Relaxed crystal structures

CsMnTiOF5 (Imma), relaxed in r2SCAN+U:
{"group": "Imma", "cell": {"a": 7.332, "b": 7.542, "c": 10.532}, "sites": [["Cs", "4e", 0, 0.25, 0.6101], ["Mn", "4a", 0, 0, 0], ["Ti", "4c", 0.25, 0.25, 0.25], ["O", "4e", 0, 0.25, 0.2763], ["F", "4e", 0, 0.25, 0.9185], ["F", "16j", 0.2234, 0.0682, 0.1212]]}

MnF3 (P3121), relaxed in r2SCAN+U:
{"group": "P3_121", "cell": {"a": 5.128, "c": 13.498}, "sites": [["Mn", "6c", 0.6709, 0.6817, 0.2502], ["F", "3a", 0.9494, 0, "1/3"], ["F", "3b", 0.7494, 0, "5/6"], ["F", "6c", 0.746, 0.3832, 0.3326], ["F", "6c", 0.5962, 0.9684, 0.1631]]}

MnOF (P41212), relaxed in r2SCAN+U:
{"group": "P4_12_12", "cell": {"a": 4.566, "c": 6.2}, "sites": [["Mn", "4a", 0.029, 0.029, 0], ["O", "4a", 0.3241, 0.3241, 0], ["F", "4a", 0.7271, 0.7271, 0]]}

MnOF (P41212), relaxed in HSE06:
{"group": "P4_12_12", "cell": {"a": 4.542, "c": 6.18}, "sites": [["Mn", "4a", 0.0305, 0.0305, 0], ["O", "4a", 0.3248, 0.3248, 0], ["F", "4a", 0.7302, 0.7302, 0]]}

Mn2OF3 (Cmcm), relaxed in r2SCAN+U:
{"group": "Cmcm", "cell": {"a": 6.882, "b": 6.664, "c": 6.245}, "sites": [["Mn", "4a", 0, 0, 0], ["Mn", "4c", 0, 0.4625, 0.25], ["O", "4c", 0, 0.164, 0.25], ["F", "4c", 0, 0.7792, 0.25], ["F", "8e", 0.2937, 0, 0]]}

Mn3O2F4 (P41212), relaxed in r2SCAN+U:
{"group": "P4_12_12", "cell": {"a": 4.653, "c": 19.182}, "sites": [["Mn", "4a", 0.0094, 0.0094, 0], ["Mn", "8b", 0.5388, 0.4844, 0.0873], ["O", "8b", 0.8119, 0.1807, 0.0824], ["F", "8b", 0.2224, 0.7761, 0.082], ["F", "4a", 0.3211, 0.3211, 0], ["F", "4a", 0.7045, 0.7045, 0]]}

MnOF (C2/m), relaxed in r2SCAN+U:
{"group": "C2/m", "cell": {"a": 7.29, "b": 6.154, "c": 2.985, "beta": 92.31}, "sites": [["Mn", "2a", 0, 0, 0], ["Mn", "2d", 0, 0.5, 0.5], ["O", "4h", 0, 0.1972, 0.5], ["F", "4i", 0.3116, 0, 0.0241]]}

MnOF (I-42d), relaxed in r2SCAN+U:
{"group": "I-42d", "cell": {"a": 6.452, "c": 6.21}, "sites": [["Mn", "8d", 0.2805, 0.25, 0.125], ["O", "8d", 0.5755, 0.25, 0.125], ["F", "8d", 0.9786, 0.25, 0.125]]}

MnOF (Pna21), relaxed in r2SCAN+U:
{"group": "Pna2_1", "cell": {"a": 5.109, "b": 5.609, "c": 4.438}, "sites": [["Mn", "4a", 0.2225, 0.9006, 0], ["O", "4a", 0.0983, 0.134, 0.7112], ["F", "4a", 0.4681, 0.1319, 0.2407]]}
